Relaxed structures from a DFT study of Cd on Ga's site at the I2 stacking fault on (0001) in GaN (P63mc)

They can include metastable forms and reference structures, such as a clean host or a free molecule. Learned potentials proposed many of the starting structures, and made any amorphous part.

A guest at one site (CdGa119N120, charge -1), relaxed in r2SCAN:
240
Lattice="9.551 -5.5143 0 0 11.0286 0 -1.5918 -0.9191 25.9299" pbc="T T T"
Ga 3.184 0 -0.002
Ga 1.593 2.756 -0.002
N 4.775 -2.761 1.935
N 7.957 -2.756 1.935
N -0.003 -0.003 1.932
N 3.184 -0.001 1.941
N 6.371 -0.003 1.932
N 1.592 2.757 1.941
N 4.776 2.757 1.941
N 7.962 2.759 1.935
N -0.003 5.515 1.935
N 3.184 5.518 1.932
N 6.371 5.515 1.935
N 1.593 8.267 1.935
Ga 6.368 -3.677 2.589
Ga 1.587 -0.923 2.581
Ga 4.781 -0.923 2.581
Ga 7.96 -0.92 2.591
Ga -0.005 1.835 2.581
Ga 3.184 1.838 2.602
Ga 6.373 1.835 2.581
Ga 1.592 4.601 2.581
Ga 4.776 4.601 2.581
Ga 7.959 4.594 2.591
Ga 0 7.352 2.589
Ga 3.184 7.352 2.592
N 6.368 -3.677 4.53
N 1.578 -0.928 4.516
N 4.791 -0.928 4.516
N 7.963 -0.921 4.536
N -0.014 1.829 4.516
N 3.184 1.837 4.547
N 6.383 1.829 4.516
N 1.592 4.612 4.515
N 4.776 4.611 4.516
N 7.957 4.593 4.536
N 0.001 7.352 4.53
N 3.184 7.355 4.536
Ga 4.779 -2.758 5.187
Ga 7.958 -2.76 5.187
Ga 0.002 0 5.182
Ga 3.184 -0.027 5.169
Ga 6.367 0 5.182
Ga 1.57 2.77 5.169
Ga 4.799 2.77 5.169
Ga 7.962 2.755 5.187
Ga 0.001 5.516 5.187
Ga 3.184 5.512 5.182
Ga 6.367 5.516 5.187
Ga 1.59 8.27 5.187
N 4.786 -2.793 7.133
N 7.925 -2.749 7.134
N 3.185 -0.215 7.056
N 0.007 0.003 7.134
N 6.362 0.003 7.134
N 7.995 2.765 7.134
N 1.407 2.864 7.056
N 4.962 2.863 7.056
N -0.024 5.54 7.134
N 3.185 5.507 7.134
N 6.393 5.54 7.133
N 1.582 8.236 7.134
Ga 6.368 -3.677 7.781
Ga 1.594 -0.948 7.767
Ga 4.775 -0.948 7.767
Ga 7.954 -0.916 7.768
Cd 3.184 1.837 7.786
Ga -0.023 1.853 7.767
Ga 6.392 1.853 7.767
Ga 1.567 4.607 7.767
Ga 4.802 4.607 7.767
Ga 7.966 4.598 7.768
Ga 3.184 7.345 7.768
Ga 0.001 7.352 7.781
N 6.368 -3.677 9.74
N 1.595 -0.925 9.733
N 4.774 -0.925 9.733
N 7.956 -0.918 9.73
N -0.002 1.842 9.733
N 6.371 1.842 9.733
N 1.587 4.595 9.733
N 4.782 4.595 9.733
N 7.964 4.597 9.73
N 3.184 7.347 9.73
N 0.001 7.352 9.74
N 3.185 1.837 9.966
Ga 4.774 -2.76 10.366
Ga 7.96 -2.755 10.366
Ga 0.008 0.003 10.358
Ga 3.185 -0.007 10.401
Ga 6.361 0.003 10.358
Ga 1.587 2.759 10.401
Ga 4.782 2.759 10.401
Ga 7.96 2.76 10.366
Ga -0.002 5.512 10.366
Ga 3.185 5.505 10.358
Ga 6.371 5.512 10.366
Ga 1.595 8.269 10.366
N 4.774 -2.764 12.329
N 7.955 -2.753 12.329
N 0.004 0.002 12.324
N 6.364 0.001 12.324
N 7.964 2.761 12.329
N -0.006 5.515 12.329
N 3.184 5.509 12.324
N 6.374 5.515 12.329
N 1.594 8.265 12.329
N 3.184 -0.024 12.369
N 1.572 2.768 12.369
N 4.796 2.768 12.369
Ga 7.964 -4.592 12.959
Ga 3.184 -1.852 12.978
Ga 6.362 -1.837 12.959
Ga 1.596 0.92 12.968
Ga 4.773 0.92 12.968
Ga 7.955 0.922 12.959
Ga -0.011 3.682 12.978
Ga 3.184 3.672 12.968
Ga 6.379 3.682 12.978
Ga 1.592 6.427 12.959
Ga 4.777 6.427 12.959
Ga 0.006 9.192 12.959
N 7.961 -4.594 14.92
N 3.184 -1.848 14.935
N 6.365 -1.838 14.92
N 1.591 0.918 14.931
N 4.777 0.918 14.931
N 7.957 0.92 14.92
N -0.008 3.68 14.935
N 3.184 3.677 14.931
N 6.375 3.68 14.935
N 1.591 6.43 14.92
N 4.776 6.43 14.92
N 0.003 9.191 14.92
Ga 6.367 -3.677 15.555
Ga 1.594 -0.921 15.561
Ga 4.774 -0.921 15.561
Ga 7.953 -0.916 15.562
Ga 0 1.839 15.561
Ga 3.184 1.837 15.561
Ga 6.368 1.839 15.561
Ga 1.59 4.594 15.561
Ga 4.777 4.594 15.561
Ga 7.965 4.598 15.562
Ga 3.184 7.345 15.562
Ga 0 7.352 15.555
N 6.367 -3.677 17.511
N 1.592 -0.92 17.516
N 4.775 -0.92 17.516
N 7.956 -0.918 17.516
N -0.001 1.838 17.516
N 3.184 1.837 17.516
N 6.368 1.838 17.516
N 1.591 4.595 17.516
N 4.776 4.595 17.516
N 7.962 4.596 17.516
N 3.184 7.349 17.516
N 0 7.352 17.511
Ga 3.184 -1.84 18.149
Ga 1.592 0.918 18.15
Ga 4.776 0.918 18.15
Ga 7.959 0.92 18.15
Ga -0.001 3.676 18.149
Ga 3.184 3.676 18.15
Ga 6.369 3.676 18.149
Ga 4.776 6.432 18.15
Ga 7.959 -4.595 18.15
Ga 6.366 -1.839 18.15
Ga 1.591 6.432 18.15
Ga 0.001 9.189 18.15
N 7.959 -4.595 20.101
N 3.183 -1.839 20.101
N 6.367 -1.839 20.102
N 1.591 0.918 20.102
N 4.775 0.918 20.101
N 7.959 0.919 20.101
N 0 3.676 20.101
N 3.183 3.676 20.101
N 6.368 3.676 20.101
N 1.591 6.433 20.102
N 4.776 6.433 20.101
N 0 9.19 20.101
Ga 6.367 -3.677 20.741
Ga 1.592 -0.92 20.74
Ga 4.775 -0.92 20.74
Ga 7.959 -0.92 20.74
Ga 0 1.838 20.74
Ga 3.183 1.837 20.74
Ga 6.367 1.838 20.74
Ga 1.591 4.594 20.74
Ga 4.775 4.595 20.74
Ga 7.959 4.595 20.74
Ga 0 7.352 20.741
Ga 3.184 7.352 20.74
N 6.367 -3.677 22.689
N 1.592 -0.919 22.689
N 4.775 -0.919 22.689
N 7.959 -0.92 22.688
N 0 1.837 22.689
N 3.183 1.837 22.689
N 6.367 1.837 22.688
N 1.592 4.594 22.689
N 4.775 4.595 22.688
N 7.96 4.595 22.689
N 0 7.352 22.689
N 3.184 7.352 22.688
Ga 7.959 -4.595 23.332
Ga 3.183 -1.839 23.332
Ga 6.367 -1.839 23.33
Ga 1.592 0.919 23.333
Ga 4.775 0.919 23.332
Ga 7.959 0.918 23.331
Ga 0 3.675 23.332
Ga 3.184 3.675 23.332
Ga 6.367 3.676 23.33
Ga 1.592 6.433 23.33
Ga 4.775 6.433 23.331
Ga 0 9.19 23.332
N 7.959 -4.595 25.278
N 3.183 -1.839 25.278
N 6.368 -1.839 25.274
N 1.592 0.918 25.278
N 4.775 0.919 25.278
N 7.959 0.918 25.276
N -0.001 3.675 25.278
N 3.184 3.675 25.278
N 6.367 3.675 25.274
N 1.592 6.433 25.274
N 4.775 6.433 25.276
N 0.001 9.19 25.278
Ga 6.366 -3.676 25.923
Ga 4.777 -0.92 25.921
Ga 7.958 -0.919 25.923
Ga 3.183 1.837 25.927
Ga 6.368 1.839 25.923
Ga 1.592 4.596 25.921
Ga 4.777 4.595 25.923
Ga 7.958 4.594 25.921
Ga 0 7.35 25.923
Ga 3.183 7.35 25.923

A guest at one site (CdGa119N120, charge -1), relaxed in r2SCAN:
240
Lattice="9.551 -5.5143 0 0 11.0286 0 -1.5918 -0.9191 25.9299" pbc="T T T"
Ga 7.958 -2.755 -0.002
Ga 3.183 -0.009 0.031
Ga 9.549 0 -0.002
Ga 1.583 2.762 0.031
Ga 4.782 2.762 0.031
Ga 7.959 2.759 -0.002
Ga 6.368 5.514 -0.002
Ga 1.592 8.271 -0.002
Ga 4.774 8.271 -0.002
N 4.775 -2.76 1.958
N 7.955 -2.756 1.958
N 0.001 0.001 1.957
N 3.183 -0.023 1.995
N 6.365 0.001 1.957
N 1.571 2.769 1.995
N 4.795 2.769 1.995
N 7.962 2.759 1.958
N -0.003 5.517 1.958
N 3.183 5.513 1.957
N 6.37 5.517 1.958
N 1.591 8.268 1.958
Ga 6.367 -3.676 2.589
Ga 1.587 -0.925 2.601
Ga 4.779 -0.925 2.601
Ga 7.957 -0.918 2.589
Ga -0.008 1.838 2.601
Ga 3.183 1.838 2.569
Ga 6.374 1.838 2.601
Ga 1.588 4.602 2.601
Ga 4.778 4.602 2.601
Ga 7.96 4.596 2.589
Ga -0.001 7.353 2.589
Ga 3.183 7.351 2.589
N 6.367 -3.676 4.548
N 7.96 -0.919 4.548
N 3.183 1.838 4.543
N 7.958 4.595 4.548
N 0 7.353 4.548
N 3.183 7.354 4.548
N 1.587 -0.922 4.557
N 4.78 -0.922 4.557
N -0.005 1.836 4.557
N 6.372 1.836 4.557
N 1.591 4.601 4.557
N 4.775 4.601 4.557
Ga 4.775 -2.759 5.184
Ga 7.957 -2.756 5.184
Ga -0.003 -0.001 5.187
Ga 3.183 0.002 5.176
Ga 6.369 -0.001 5.187
Ga 1.593 2.756 5.176
Ga 4.773 2.756 5.176
Ga 7.96 2.758 5.184
Ga -0.002 5.516 5.184
Ga 3.183 5.517 5.187
Ga 6.368 5.516 5.184
Ga 1.591 8.27 5.184
N 4.775 -2.758 7.139
N 7.958 -2.756 7.139
N -0.001 0 7.141
N 3.183 0 7.135
N 6.368 0 7.141
N 1.591 2.757 7.135
N 4.775 2.757 7.135
N 7.96 2.758 7.139
N -0.002 5.515 7.139
N 3.183 5.515 7.141
N 6.368 5.515 7.139
N 1.592 8.27 7.139
Ga 6.367 -3.676 7.775
Ga 1.592 -0.919 7.772
Ga 4.774 -0.919 7.772
Ga 7.959 -0.919 7.775
Ga 0 1.839 7.772
Ga 3.183 1.838 7.77
Ga 6.367 1.839 7.772
Ga 1.591 4.594 7.772
Ga 4.776 4.595 7.772
Ga 7.959 4.596 7.776
Ga 0 7.353 7.775
Ga 3.183 7.352 7.775
N 6.367 -3.676 9.727
N 1.592 -0.919 9.725
N 4.775 -0.919 9.725
N 7.959 -0.919 9.727
N 0 1.838 9.725
N 3.183 1.838 9.724
N 6.367 1.839 9.725
N 1.591 4.595 9.725
N 4.776 4.595 9.725
N 7.959 4.595 9.727
N 0 7.352 9.727
N 3.183 7.353 9.727
Ga 4.775 -2.756 10.363
Ga 7.959 -2.757 10.363
Ga 0 0 10.363
Ga 3.183 0.001 10.362
Ga 6.366 0.001 10.362
Ga 1.592 2.757 10.362
Ga 4.775 2.757 10.361
Ga 7.959 2.757 10.363
Ga 0 5.514 10.363
Ga 3.183 5.514 10.362
Ga 6.367 5.514 10.363
Ga 1.591 8.272 10.363
N 4.775 -2.757 12.314
N 7.959 -2.757 12.314
N 0 0 12.314
N 3.183 0 12.314
N 6.367 0.001 12.313
N 1.592 2.757 12.314
N 4.775 2.757 12.313
N 7.959 2.757 12.314
N 0 5.514 12.314
N 3.184 5.514 12.313
N 6.367 5.515 12.314
N 1.591 8.272 12.314
Ga 7.959 -4.595 12.958
Ga 3.183 -1.838 12.958
Ga 6.367 -1.838 12.956
Ga 1.592 0.919 12.959
Ga 4.775 0.92 12.958
Ga 7.959 0.919 12.957
Ga 0 3.676 12.958
Ga 3.184 3.676 12.958
Ga 6.367 3.676 12.956
Ga 1.592 6.434 12.956
Ga 4.775 6.434 12.957
Ga 0 9.191 12.958
N 7.959 -4.594 14.906
N 3.183 -1.838 14.906
N 6.367 -1.838 14.902
N 1.591 0.919 14.906
N 4.775 0.92 14.906
N 7.959 0.919 14.904
N -0.001 3.676 14.906
N 3.184 3.676 14.906
N 6.366 3.676 14.902
N 1.592 6.434 14.902
N 4.775 6.434 14.904
N 0 9.19 14.906
Ga 6.366 -3.675 15.553
Ga 1.591 -0.918 15.558
Ga 4.776 -0.92 15.551
Ga 7.957 -0.919 15.553
Ga 0 1.838 15.558
Ga 3.182 1.838 15.557
Ga 6.368 1.839 15.553
Ga 1.591 4.597 15.551
Ga 4.776 4.596 15.553
Ga 7.957 4.595 15.551
Ga 0 7.351 15.553
Ga 3.183 7.351 15.553
N 6.364 -3.674 17.496
N 1.591 -0.919 17.501
N 4.778 -0.921 17.492
N 7.956 -0.918 17.496
N -0.001 1.838 17.501
N 3.183 1.838 17.501
N 6.37 1.84 17.496
N 1.591 4.599 17.492
N 4.778 4.597 17.495
N 7.955 4.593 17.492
N 0 7.349 17.496
N 3.183 7.349 17.496
Ga 7.954 -4.598 18.142
Ga 3.188 -1.841 18.142
Ga 4.78 0.916 18.142
Ga 7.959 0.919 18.149
Ga 0 3.682 18.142
Ga 3.183 3.682 18.142
Ga 4.775 6.434 18.149
Ga -0.005 9.188 18.142
Ga 6.367 -1.838 18.151
Ga 1.591 0.919 18.162
Ga 6.366 3.676 18.151
Ga 1.591 6.434 18.151
N 7.944 -4.603 20.076
N 3.198 -1.846 20.076
N 6.37 -1.84 20.096
N 1.591 0.919 20.108
N 4.79 0.911 20.076
N 7.959 0.919 20.091
N -0.001 3.693 20.076
N 3.183 3.693 20.076
N 6.364 3.675 20.096
N 1.591 6.437 20.096
N 4.775 6.434 20.091
N -0.015 9.182 20.076
Ga 6.365 -3.678 20.747
Ga 1.591 -0.945 20.73
Ga 4.774 -0.918 20.742
Ga 7.959 -0.916 20.747
Ga 6.369 1.837 20.747
Ga -0.023 1.851 20.731
Ga 3.206 1.851 20.73
Ga 1.591 4.594 20.742
Ga 4.774 4.598 20.747
Ga 7.96 4.596 20.742
Ga -0.003 7.352 20.747
Ga 3.186 7.352 20.747
N 1.591 -1.132 22.617
N -0.186 1.945 22.617
N 3.368 1.945 22.617
N 6.332 -3.667 22.694
N 4.769 -0.916 22.694
N 7.933 -0.893 22.694
N 6.402 1.847 22.694
N 1.591 4.589 22.694
N 4.8 4.622 22.694
N 7.964 4.599 22.694
N -0.011 7.318 22.694
N 3.193 7.318 22.694
Ga 7.934 -4.58 23.327
Ga 3.182 -1.866 23.327
Ga 6.361 -1.835 23.329
Cd 1.591 0.919 23.349
Ga 4.799 0.934 23.327
Ga 7.959 0.919 23.341
Ga -0.026 3.69 23.327
Ga 3.208 3.69 23.327
Ga 6.372 3.68 23.329
Ga 1.591 6.427 23.329
Ga 4.775 6.434 23.341
Ga 0 9.162 23.327
N 7.955 -4.592 25.293
N 3.182 -1.843 25.293
N 6.364 -1.836 25.291
N 4.778 0.923 25.293
N 7.959 0.919 25.299
N -0.005 3.678 25.293
N 3.188 3.678 25.293
N 6.369 3.678 25.291
N 1.591 6.431 25.291
N 4.775 6.434 25.299
N 0 9.186 25.293
N 1.591 0.919 25.532
Ga -1.587 -0.915 25.923
Ga 4.769 -0.915 25.923
Ga 1.591 4.589 25.923

A guest at one site (CdGa119N120, charge -1), relaxed in r2SCAN:
240
Lattice="9.551 -5.5143 0 0 11.0286 0 -1.5918 -0.9191 25.9299" pbc="T T T"
Cd 0 0 0.012
Ga 6.368 0 0.003
Ga 3.184 5.514 0.003
N 4.778 -2.759 1.954
N 7.96 -2.752 1.955
N 3.188 -0.003 1.955
N 6.368 0 1.961
N 1.591 2.762 1.955
N 4.773 2.756 1.954
N 7.955 2.756 1.955
N 0 5.517 1.954
N 3.184 5.514 1.961
N 6.364 5.511 1.955
N 1.597 8.27 1.955
N 0 0 2.195
Ga 6.373 -3.68 2.585
Ga 1.6 -0.923 2.623
Ga 4.776 -0.92 2.59
Ga 7.96 -0.918 2.59
Ga 0 1.847 2.623
Ga 3.178 1.835 2.585
Ga 6.366 1.839 2.59
Ga 1.591 4.596 2.59
Ga 4.775 4.594 2.59
Ga 7.952 4.591 2.623
Ga 0 7.359 2.585
Ga 3.185 7.353 2.59
N 6.369 -3.677 4.549
N 3.182 1.837 4.549
N 0 7.354 4.549
N 1.612 -0.931 4.587
N 4.779 -0.92 4.55
N 7.959 -0.915 4.55
N 6.365 1.836 4.55
N 0 1.862 4.587
N 1.592 4.599 4.55
N 4.772 4.594 4.55
N 7.939 4.584 4.587
N 3.187 7.35 4.55
Ga 4.777 -2.758 5.181
Ga 7.956 -2.751 5.193
Ga 0 0 5.161
Ga 3.191 0.001 5.193
Ga 6.368 0 5.181
Ga 1.596 2.763 5.193
Ga 4.774 2.756 5.181
Ga 7.956 2.751 5.193
Ga 0 5.516 5.181
Ga 3.184 5.514 5.181
Ga 6.361 5.515 5.193
Ga 1.595 8.265 5.193
N 4.775 -2.757 7.14
N 7.955 -2.754 7.149
N 0 0 7.135
N 3.189 0.003 7.149
N 6.368 0 7.14
N 1.597 2.76 7.149
N 4.777 2.758 7.14
N 7.959 2.752 7.149
N 0 5.513 7.14
N 3.184 5.514 7.14
N 6.363 5.517 7.149
N 1.592 8.266 7.149
Ga 6.365 -3.675 7.779
Ga 1.59 -0.918 7.768
Ga 4.777 -0.92 7.776
Ga 7.959 -0.917 7.776
Ga 0 1.836 7.768
Ga 3.186 1.84 7.779
Ga 6.366 1.837 7.776
Ga 1.592 4.597 7.776
Ga 4.774 4.595 7.776
Ga 7.961 4.596 7.768
Ga 0 7.35 7.779
Ga 3.185 7.351 7.776
N 6.367 -3.676 9.733
N 1.592 -0.919 9.727
N 4.777 -0.92 9.731
N 7.96 -0.918 9.731
N 0 1.838 9.727
N 3.185 1.839 9.733
N 6.366 1.838 9.731
N 1.592 4.597 9.731
N 4.775 4.595 9.731
N 7.959 4.595 9.727
N 0 7.352 9.733
N 3.185 7.352 9.731
Ga 4.776 -2.757 10.366
Ga 7.96 -2.757 10.362
Ga 0 0 10.36
Ga 3.183 -0.001 10.362
Ga 6.368 0 10.365
Ga 1.591 2.757 10.362
Ga 4.776 2.757 10.366
Ga 7.959 2.758 10.362
Ga 0 5.515 10.366
Ga 3.184 5.515 10.365
Ga 6.368 5.514 10.362
Ga 1.592 8.272 10.362
N 4.776 -2.757 12.319
N 7.96 -2.757 12.317
N 0 0 12.316
N 3.184 0 12.317
N 6.368 0 12.319
N 1.592 2.757 12.317
N 4.776 2.757 12.319
N 7.959 2.758 12.317
N 0 5.514 12.319
N 3.184 5.515 12.319
N 6.368 5.514 12.317
N 1.592 8.272 12.317
Ga 7.96 -4.595 12.957
Ga 3.183 -1.838 12.958
Ga 6.368 -1.838 12.958
Ga 1.592 0.919 12.957
Ga 4.776 0.919 12.958
Ga 7.959 0.92 12.959
Ga 0 3.676 12.958
Ga 3.183 3.676 12.958
Ga 6.368 3.677 12.959
Ga 1.592 6.434 12.958
Ga 4.776 6.433 12.959
Ga 0 9.191 12.957
N 7.959 -4.595 14.908
N 3.183 -1.838 14.908
N 6.368 -1.838 14.908
N 1.591 0.919 14.908
N 4.776 0.919 14.908
N 7.959 0.92 14.909
N 0 3.676 14.908
N 3.184 3.677 14.908
N 6.368 3.676 14.909
N 1.592 6.434 14.908
N 4.776 6.433 14.909
N 0 9.191 14.908
Ga 6.368 -3.676 15.555
Ga 1.592 -0.919 15.554
Ga 4.776 -0.919 15.553
Ga 7.959 -0.919 15.552
Ga 0 1.838 15.554
Ga 3.184 1.838 15.552
Ga 6.367 1.839 15.555
Ga 1.592 4.595 15.553
Ga 4.776 4.595 15.555
Ga 7.959 4.595 15.555
Ga 0 7.353 15.555
Ga 3.184 7.353 15.552
N 6.368 -3.676 17.5
N 1.592 -0.92 17.5
N 4.776 -0.919 17.498
N 7.959 -0.919 17.497
N -0.001 1.838 17.5
N 3.184 1.838 17.497
N 6.367 1.839 17.5
N 1.592 4.595 17.498
N 4.776 4.595 17.5
N 7.959 4.595 17.501
N 0.001 7.353 17.5
N 3.183 7.353 17.497
Ga 7.959 -4.596 18.15
Ga 3.185 -1.839 18.145
Ga 6.368 -1.837 18.145
Ga 1.593 0.92 18.144
Ga 4.774 0.919 18.145
Ga 7.959 0.918 18.144
Ga 0 3.678 18.145
Ga 3.183 3.675 18.145
Ga 6.368 3.677 18.15
Ga 1.593 6.433 18.145
Ga 4.774 6.434 18.144
Ga -0.001 9.191 18.15
N 7.959 -4.595 20.094
N 3.187 -1.84 20.088
N 6.368 -1.835 20.088
N 1.595 0.921 20.084
N 4.772 0.918 20.088
N 7.959 0.915 20.084
N 0 3.68 20.088
N 3.181 3.674 20.088
N 6.367 3.676 20.093
N 1.595 6.432 20.088
N 4.772 6.435 20.084
N 0 9.191 20.093
Ga 6.362 -3.673 20.734
Ga 1.597 -0.916 20.734
Ga 4.776 -0.919 20.742
Ga 7.959 -0.92 20.744
Ga 0.005 1.841 20.734
Ga 3.184 1.839 20.744
Ga 6.367 1.832 20.734
Ga 1.592 4.595 20.742
Ga 4.771 4.598 20.734
Ga 0 7.347 20.734
Ga 3.183 7.353 20.744
Ga 7.959 4.595 20.754
N 6.353 -3.668 22.668
N 1.607 -0.911 22.668
N 4.776 -0.919 22.683
N 7.959 -0.922 22.689
N 0.014 1.847 22.668
N 3.187 1.84 22.689
N 6.367 1.822 22.668
N 1.592 4.595 22.683
N 4.761 4.603 22.668
N 7.959 4.595 22.7
N 0 7.336 22.668
N 3.181 7.354 22.689
Ga 7.959 -4.569 23.323
Ga 3.186 -1.836 23.339
Ga 6.365 -1.837 23.339
Ga 1.591 0.918 23.335
Ga 4.776 0.917 23.339
Ga 7.959 0.921 23.335
Ga 0.003 3.677 23.339
Ga 3.182 3.678 23.339
Ga 6.345 3.663 23.323
Ga 1.591 6.431 23.339
Ga 4.777 6.433 23.335
Ga 0.023 9.177 23.323
N 7.959 -4.382 25.21
N 6.183 3.57 25.21
N 0.185 9.084 25.21
N 3.219 -1.847 25.286
N 6.358 -1.803 25.286
N 1.587 0.916 25.286
N 4.751 0.893 25.286
N 7.959 0.925 25.286
N 0.01 3.711 25.286
N 3.149 3.668 25.286
N 1.617 6.407 25.286
N 4.781 6.43 25.286
Ga 3.19 -3.679 25.922
Ga 6.368 -3.648 25.919
Ga 1.616 -0.934 25.919
Ga 3.178 1.835 25.922
Ga 6.342 1.825 25.919
Ga -0.001 1.867 25.919
Ga -1.592 4.602 25.922
Ga 4.752 4.58 25.919
Ga 0.025 7.339 25.919
